Relaxed structures from a DFT study of the aqueous oxidation of the Si-Si bond of Si(OH)3-SiH2BH3⁻ (a cluster model of boron-doped silicon) by H2O2; 3 further explicit waters

They can include metastable forms and fragments. Learned potentials proposed many of the starting structures.

The reactants' complex (1 B, 16 H, 8 O and 2 Si atoms, charge -1, singlet), relaxed in B3LYP-D4 in a continuum of water:
27
pbc="F F F"
B 1.893 0.311 -2.289
Si 2.408 -0.838 -0.703
Si 0.899 -1.01 1.09
O 1.406 -1.879 2.411
O 0.566 0.456 1.807
O -0.553 -1.704 0.642
O -1.829 0.164 3.052
O -2.551 -0.32 1.899
O 0.095 2.364 -0.007
O -2.46 1.375 -0.276
O -1.42 -0.754 -1.723
H 1.695 1.479 -1.935
H 2.837 0.294 -3.085
H 0.891 -0.141 -2.852
H 2.68 -2.28 -1.032
H 3.667 -0.409 -0.002
H 1.641 -2.808 2.267
H 0.438 1.218 1.173
H -0.878 -1.448 -0.267
H -0.941 0.413 2.672
H -1.933 -0.994 1.506
H -2.594 0.869 0.561
H 0.599 2.044 -0.781
H -3.281 1.867 -0.432
H -0.843 2.117 -0.188
H -1.835 0.058 -1.352
H -0.597 -0.445 -2.153

The products' complex (1 B, 16 H, 8 O and 2 Si atoms, charge -1, singlet), relaxed in B3LYP-D4 in a continuum of water:
27
pbc="F F F"
B 1.509 -0.453 -2.789
Si 0.023 -1.29 -1.758
Si -0.95 1.413 -0.611
O -2.419 1.819 -0.038
O -0.923 2.041 -2.13
O 0.198 2.053 0.358
O -1.098 -1.231 1.859
O -0.747 -0.212 -0.668
O 2.447 0.618 0.525
O 1.647 -1.389 2.219
O -2.779 0.893 2.489
H 2.469 -0.192 -2.054
H 1.112 0.585 -3.338
H 1.868 -1.259 -3.655
H -1.109 -1.835 -2.58
H 0.38 -2.438 -0.862
H -2.606 1.56 0.902
H -0.205 1.717 -2.703
H 1.057 1.549 0.437
H -1.537 -2.096 1.855
H -1.027 -0.966 0.91
H 0.661 -1.366 2.182
H 2.2 -0.138 1.114
H 1.871 -1.169 3.135
H 2.513 0.237 -0.372
H -2.356 1.45 3.159
H -2.199 0.099 2.413

An intermediate (1 B, 16 H, 8 O and 2 Si atoms, charge -1, singlet), relaxed in B3LYP-D4 in a continuum of water:
27
pbc="F F F"
B 0.625 2.74 0.204
Si -0.427 1.289 1.161
Si -1.568 -0.036 -0.441
O -3.195 -0.514 -0.593
O -1.86 1.341 -1.509
O -0.551 -0.856 -1.582
O -1.394 -1.462 0.716
O -2.034 -2.722 0.273
O 3.068 0.471 -0.244
O 1.715 -1.667 -0.767
O 0.879 -2.552 1.475
H 1.301 2.245 -0.711
H 1.353 3.374 0.974
H -0.192 3.5 -0.334
H -1.491 1.842 2.076
H 0.366 0.413 2.092
H -3.694 0.017 -1.229
H -1.208 2.049 -1.386
H -0.47 -0.361 -2.411
H 1.278 -2.069 2.215
H -2.856 -2.361 -0.12
H 3.386 0.457 0.673
H 2.413 1.208 -0.276
H 2.27 -0.83 -0.571
H 0.802 -1.34 -1.141
H -0.002 -2.101 1.305
H 1.485 -2.076 0.151
